Relaxed structures: P42/nmc HfO2(100) on P42/nmc ZrO2(100)

1 cell of HfO2(100) on 1 of ZrO2(100), with [010] along [010]; the film is strained by +0.9% and +0.9% in the plane and −0.4% along its normal. The learned potential PET-MAD placed the film on the substrate, for up to three pairs of terminations. DFT then relaxed up to 6 Å on each side of the interface, with the rest of the substrate held and the rest of the film rigid, and the same atoms of each slab alone.

The interface (11 Hf, 44 O and 11 Zr atoms), relaxed in r2SCAN+rVV10:
66
Lattice="3.5958 0 0 0 5.2012 0 0 0 51.2" pbc="T T F"
O 1.797 0.977 6.722
O 1.797 3.428 6.777
Zr 0 2.107 7.061
Zr 1.799 4.759 8.327
O 0.001 0.749 8.58
O 3.594 3.389 8.614
O 1.795 4.185 10.39
O 1.799 1.598 10.545
Zr 0.003 2.546 10.548
Zr 1.798 0 12.232
O 0 1.041 12.232
O 0 3.642 12.232
O 1.798 1.559 14.03
Zr 0 2.601 14.03
O 1.798 4.16 14.03
Zr 1.798 0 15.828
O 0 1.041 15.828
O 0 3.642 15.828
O 1.798 1.559 17.626
Zr 0 2.601 17.626
O 1.798 4.16 17.626
Zr 1.798 0 19.424
O 0 1.041 19.424
O 0 3.642 19.424
O 1.798 1.563 21.22
Zr 0.001 2.6 21.219
O 1.797 4.163 21.22
O 0.001 1.037 23.018
O 3.594 3.638 23.015
Zr 1.799 5.201 23.017
O 1.799 1.564 24.823
Zr 0.002 2.601 24.811
O 1.795 4.171 24.814
Hf 1.8 0.005 26.597
O 0.002 1.021 26.608
O 3.593 3.634 26.6
O 1.8 1.578 28.374
Hf 0.003 2.593 28.372
O 1.794 4.172 28.371
Hf 1.8 0.003 30.145
O 0.001 1.018 30.147
O 3.593 3.624 30.147
O 1.798 1.583 31.921
Hf 0.001 2.589 31.922
O 1.797 4.179 31.921
O 3.594 1.005 33.697
O 3.594 3.61 33.697
Hf 1.795 5.2 33.696
O 1.798 1.583 35.47
Hf 0.001 2.589 35.471
O 1.797 4.179 35.47
O 3.594 1.005 37.246
O 3.594 3.61 37.246
Hf 1.795 5.2 37.246
O 1.798 1.583 39.02
Hf 0.001 2.589 39.021
O 1.797 4.179 39.02
Hf 1.793 0.065 40.682
O 3.593 0.996 40.68
O 0.004 3.614 40.846
O 1.798 1.915 42.647
O 1.8 4.461 42.599
Hf 0.002 3.087 42.901
Hf 1.799 0.544 44.142
O 0.001 4.44 44.418
O 0.001 1.674 44.479

The strained slab of P42/nmc HfO2(100) alone (11 Hf and 22 O atoms), relaxed in r2SCAN+rVV10:
33
Lattice="3.5958 0 0 0 5.2012 0 0 0 32" pbc="T T F"
O 3.595 1.678 7.011
O 3.595 4.442 7.065
Hf 1.797 0.546 7.344
Hf 3.595 3.086 8.583
O 1.797 1.909 8.84
O 1.797 4.453 8.872
O 0 3.626 10.629
Hf 1.794 0.071 10.788
O 3.593 1.006 10.789
O 1.796 1.585 12.45
O 1.796 4.181 12.45
Hf 3.595 2.591 12.451
Hf 1.793 0.001 14.225
O 3.592 1.007 14.226
O 3.592 3.612 14.226
O 1.796 1.585 15.999
Hf 3.595 2.591 16
O 1.796 4.181 15.999
Hf 1.793 0.001 17.775
O 3.592 1.007 17.775
O 3.592 3.612 17.776
O 1.796 1.585 19.549
O 1.796 4.181 19.549
Hf 3.595 2.591 19.55
Hf 1.792 0.067 21.211
O 3.592 0.999 21.209
O 0.002 3.616 21.375
O 1.799 4.463 23.128
O 1.797 1.917 23.176
Hf 0.001 3.089 23.43
Hf 1.797 0.546 24.671
O 3.595 4.442 24.948
O 3.595 1.677 25.008
